Relaxed structures: Pm-3m TmIn3(100) on P4/mmm NbRu(101)

2 cells of TmIn3(100) on 3 of NbRu(101), with [010] along [10-1]; the film is strained by +0.1% and +0.1% in the plane and +0.0% along its normal. The learned potential PET-MAD placed the film on the substrate, for up to three pairs of terminations. DFT then relaxed up to 6 Å on each side of the interface, with the rest of the substrate held and the rest of the film rigid, and the same atoms of each slab alone.

The interface (18 In, 18 Nb, 18 Ru and 6 Tm atoms), relaxed in r2SCAN+rVV10:
60
Lattice="0 4.559 0 -9.1159 0 0 0 0 40.32" pbc="T T F"
Nb -6.076 3.106 7.334
Nb -3.038 3.106 7.334
Nb 0.001 3.106 7.334
Ru -7.59 0.832 7.567
Ru -4.551 0.832 7.567
Ru -1.513 0.832 7.567
Nb -9.114 0.823 9.638
Nb -6.075 0.823 9.638
Nb -3.036 0.823 9.638
Ru -7.598 3.11 9.551
Ru -4.559 3.11 9.551
Ru -1.52 3.11 9.551
Ru -7.597 0.763 11.883
Ru -4.558 0.763 11.883
Ru -1.519 0.763 11.883
Nb -6.077 3.042 11.883
Nb -3.039 3.042 11.883
Nb 0 3.042 11.883
Nb -9.112 0.178 14.022
Nb -6.086 0.178 14.023
Nb -3.041 0.177 13.998
Ru -7.599 2.442 14.293
Ru -4.57 2.426 14.275
Ru -1.512 2.426 14.275
Nb -3.042 2.413 16.339
Ru -4.555 0.129 16.393
Ru -1.529 0.129 16.392
Nb -9.114 2.406 16.385
Nb -6.086 2.406 16.386
Ru -7.6 0.126 16.473
Ru -4.557 2.42 18.436
Ru -1.529 2.42 18.435
Ru -7.601 2.439 18.6
Nb -6.029 0.137 18.691
Nb -0.058 0.137 18.689
Nb -3.043 0.135 18.759
Tm -5.294 2.436 21.101
Tm -0.806 2.436 21.101
In -7.607 0.161 21.16
In -3.052 0.161 21.548
In -7.61 2.444 23.456
In -5.379 0.162 23.558
In -0.725 0.162 23.559
In -3.053 2.443 23.555
In -7.611 0.17 25.812
In -3.053 0.168 25.833
Tm -5.335 2.447 25.828
Tm -0.771 2.447 25.828
In -5.332 0.17 28.084
In -0.775 0.17 28.084
In -7.611 2.449 28.084
In -3.054 2.449 28.084
Tm -5.333 2.447 30.354
Tm -0.775 2.447 30.354
In -7.611 0.171 30.484
In -3.053 0.171 30.484
In -5.327 0.166 32.834
In -0.769 0.166 32.834
In -7.61 2.445 32.835
In -3.052 2.445 32.835

The strained slab of Pm-3m TmIn3(100) alone (18 In and 6 Tm atoms), relaxed in r2SCAN+rVV10:
24
Lattice="0 4.559 0 -9.1159 0 0 0 0 25.6" pbc="T T F"
In -7.619 0.194 7.056
In -3.061 0.194 7.056
Tm -5.34 2.473 7.253
Tm -0.782 2.473 7.253
In -5.34 0.194 9.39
In -0.782 0.194 9.39
In -7.619 2.473 9.391
In -3.061 2.473 9.391
In -7.619 0.194 11.695
In -3.061 0.194 11.695
Tm -5.34 2.473 11.665
Tm -0.782 2.473 11.665
In -5.339 0.193 13.935
In -0.781 0.193 13.935
In -7.618 2.473 13.935
In -3.06 2.473 13.935
Tm -5.34 2.471 16.205
Tm -0.782 2.471 16.205
In -7.618 0.195 16.335
In -3.06 0.195 16.335
In -5.334 0.189 18.685
In -0.776 0.189 18.685
In -7.617 2.469 18.686
In -3.059 2.469 18.686

The interface (18 In, 18 Nb, 18 Ru and 6 Tm atoms), relaxed in r2SCAN+rVV10:
60
Lattice="0 4.559 0 -9.1159 0 0 0 0 40.32" pbc="T T F"
Nb -6.076 3.106 7.45
Nb -3.038 3.106 7.45
Nb 0.001 3.106 7.45
Ru -7.59 0.832 7.683
Ru -4.551 0.832 7.683
Ru -1.513 0.832 7.683
Ru -7.598 3.11 9.667
Ru -4.559 3.11 9.667
Ru -1.52 3.11 9.667
Nb -9.114 0.823 9.754
Nb -6.075 0.823 9.754
Nb -3.036 0.823 9.754
Ru -7.597 0.763 11.999
Ru -4.558 0.763 11.999
Ru -1.519 0.763 11.999
Nb -6.077 3.042 11.999
Nb -3.039 3.042 11.999
Nb 0 3.042 11.999
Nb -6.099 0.186 14.125
Nb -3.024 0.187 14.124
Nb -0.003 0.178 14.134
Ru -7.614 2.437 14.408
Ru -4.561 2.434 14.377
Ru -1.508 2.437 14.408
Ru -4.562 0.144 16.466
Nb -6.086 2.432 16.47
Nb -3.038 2.433 16.47
Ru -7.619 0.134 16.573
Ru -1.505 0.134 16.573
Nb -0.004 2.4 16.551
Ru -4.563 2.58 18.541
Nb -6.043 0.209 18.736
Nb -3.084 0.211 18.735
Ru -7.595 2.389 18.674
Ru -1.532 2.391 18.673
Nb -0.006 0.051 18.932
In -4.571 1.629 21.116
In -0.013 1.861 21.16
In -6.957 3.931 21.277
In -2.185 3.927 21.277
In -6.862 1.711 23.503
In -2.283 1.71 23.502
Tm -4.572 3.967 23.472
Tm -0.014 4.014 23.584
In -4.573 1.704 25.767
In -0.015 1.716 25.811
In -6.841 3.975 25.794
In -2.305 3.975 25.794
In -6.852 1.708 28.026
In -2.294 1.708 28.026
Tm -4.573 3.987 28.026
Tm -0.015 3.987 28.026
In -4.577 1.708 30.361
In -0.018 1.708 30.361
In -6.855 3.986 30.361
In -2.297 3.986 30.361
Tm -4.577 3.986 32.595
Tm -0.019 3.986 32.595
In -6.855 1.707 32.738
In -2.297 1.707 32.738

The strained slab of Pm-3m TmIn3(100) alone (18 In and 6 Tm atoms), relaxed in r2SCAN+rVV10:
24
Lattice="0 4.559 0 -9.1159 0 0 0 0 25.6" pbc="T T F"
In -6.855 4.047 7.05
In -4.575 1.768 7.05
In -0.017 1.768 7.05
In -2.297 4.047 7.05
In -6.855 1.769 9.367
In -2.297 1.769 9.368
Tm -4.577 4.048 9.48
Tm -0.019 4.048 9.48
In -4.577 1.769 11.716
In -0.019 1.769 11.716
In -6.856 4.049 11.716
In -2.298 4.049 11.716
In -6.855 1.77 13.975
In -2.297 1.77 13.975
Tm -4.576 4.049 13.975
Tm -0.018 4.049 13.975
In -4.58 1.77 16.31
In -0.022 1.77 16.31
In -6.858 4.048 16.31
In -2.3 4.048 16.31
Tm -4.58 4.049 18.544
Tm -0.022 4.049 18.544
In -6.858 1.77 18.687
In -2.3 1.77 18.687
